Relaxed structures: Fm-3m BaF2(111) on I-42d CuPN2(100)

2 cells of BaF2(111) on 1 of CuPN2(100), with [10-1] along [010]; the film is strained by +2.2% and +1.7% in the plane and −1.5% along its normal. The learned potential PET-MAD placed the film on the substrate, for up to three pairs of terminations. DFT then relaxed up to 6 Å on each side of the interface, with the rest of the substrate held and the rest of the film rigid, and the same atoms of each slab alone.

The interface (12 Ba, 16 Cu, 24 F, 32 N and 16 P atoms), relaxed in r2SCAN+rVV10:
100
Lattice="4.45 0 0 0 7.6672 0 0 0 51.84" pbc="T T F"
P 0.564 3.765 6.676
Cu 3.818 0.855 7.309
N 3.849 2.812 7.3
N 1.563 0.782 7.696
N 0.882 5.031 7.714
Cu 2.503 3.93 8.032
N 3.415 6.768 8.207
Cu 0.781 2.259 8.661
P 0.062 5.788 8.895
P 2.212 7.639 8.921
N 1.161 6.663 9.775
N 3.718 4.751 9.934
N 2.987 0.949 10.046
N 1.139 2.889 10.423
Cu 0.006 0.046 11.088
P 2.256 1.918 11.102
P 4.449 3.833 11.08
Cu 2.282 5.669 11.105
N 3.347 2.889 11.879
N 1.489 0.958 12.216
N 0.736 4.792 12.216
N 3.337 6.709 12.593
P 2.225 0 13.329
Cu 0 1.917 13.329
Cu 2.225 3.834 13.329
P 0 5.75 13.329
N 1.113 6.709 14.064
N 2.961 0.958 14.441
N 3.714 4.792 14.441
N 1.113 2.875 14.818
Cu 0 0 15.554
P 2.225 1.917 15.554
P 0 3.834 15.554
Cu 2.225 5.75 15.554
N 3.337 2.875 16.289
N 1.489 0.958 16.666
N 0.736 4.792 16.666
N 3.337 6.709 17.043
P 2.225 0 17.779
Cu 0 1.917 17.779
Cu 2.225 3.834 17.779
P 0 5.75 17.779
N 1.113 6.709 18.515
N 2.961 0.958 18.891
N 3.714 4.792 18.891
N 1.095 2.858 19.244
Cu 0 0.036 20.021
P 2.209 1.908 20.025
P 4.437 3.808 20.012
Cu 2.218 5.742 20.058
N 3.305 2.885 20.73
N 1.469 0.942 21.092
N 0.752 4.766 21.11
N 3.38 6.774 21.445
P 2.22 0.019 22.231
P 4.427 5.749 22.248
Cu 2.237 3.754 22.255
N 1.142 6.664 22.94
N 3.653 4.77 23.271
N 2.83 1.018 23.378
Cu 4.178 2.631 23.427
N 1.45 3.251 24.049
Cu 2.135 5.374 24.207
P 1.631 1.669 24.352
F 1.474 6.04 25.931
F 3.637 2.363 26.391
Ba 3.714 7.476 26.82
Ba 1.398 3.579 27.034
F 1.46 0.927 27.781
F 3.651 4.974 27.785
F 3.688 7.445 29.496
F 1.444 3.597 29.621
Ba 1.46 1.025 30.409
Ba 3.672 4.897 30.422
F 3.678 2.319 31.265
F 1.453 6.153 31.265
F 1.456 1.048 33.062
F 3.681 4.881 33.062
Ba 3.679 2.323 33.915
Ba 1.454 6.156 33.915
F 1.453 3.597 34.766
F 3.678 7.431 34.766
F 3.681 2.326 36.563
F 1.456 6.159 36.563
Ba 1.454 3.601 37.416
Ba 3.679 7.434 37.416
F 1.453 1.041 38.267
F 3.678 4.875 38.267
F 1.456 3.603 40.064
F 3.681 7.437 40.064
Ba 1.448 1.044 40.928
Ba 3.673 4.878 40.928
F 3.679 2.32 41.797
F 1.454 6.154 41.797
F 1.455 1.042 43.554
F 3.68 4.876 43.554
Ba 3.677 2.316 44.418
Ba 1.452 6.149 44.418
F 1.455 3.595 45.182
F 3.68 7.428 45.182

The strained slab of Fm-3m BaF2(111) alone (12 Ba and 24 F atoms), relaxed in r2SCAN+rVV10:
36
Lattice="4.45 0 0 0 7.6672 0 0 0 33.6" pbc="T T F"
F 3.696 2.308 7.282
F 1.471 6.142 7.282
Ba 1.468 3.583 8.044
Ba 3.693 7.417 8.044
F 1.47 1.025 8.906
F 3.695 4.858 8.906
F 1.471 3.59 10.668
F 3.696 7.423 10.668
Ba 1.469 1.029 11.539
Ba 3.694 4.863 11.539
F 3.695 2.304 12.4
F 1.47 6.138 12.4
F 1.472 1.033 14.198
F 3.697 4.867 14.198
Ba 3.696 2.308 15.05
Ba 1.47 6.142 15.05
F 1.47 3.582 15.901
F 3.695 7.416 15.901
F 3.697 2.311 17.699
F 1.472 6.144 17.699
Ba 1.47 3.586 18.551
Ba 3.696 7.42 18.551
F 1.47 1.026 19.402
F 3.695 4.86 19.402
F 1.472 3.589 21.2
F 3.697 7.422 21.2
Ba 1.464 1.029 22.063
Ba 3.689 4.863 22.063
F 3.696 2.305 22.932
F 1.47 6.139 22.932
F 1.472 1.027 24.69
F 3.697 4.861 24.69
Ba 3.693 2.301 25.553
Ba 1.468 6.135 25.553
F 1.472 3.58 26.317
F 3.697 7.413 26.317
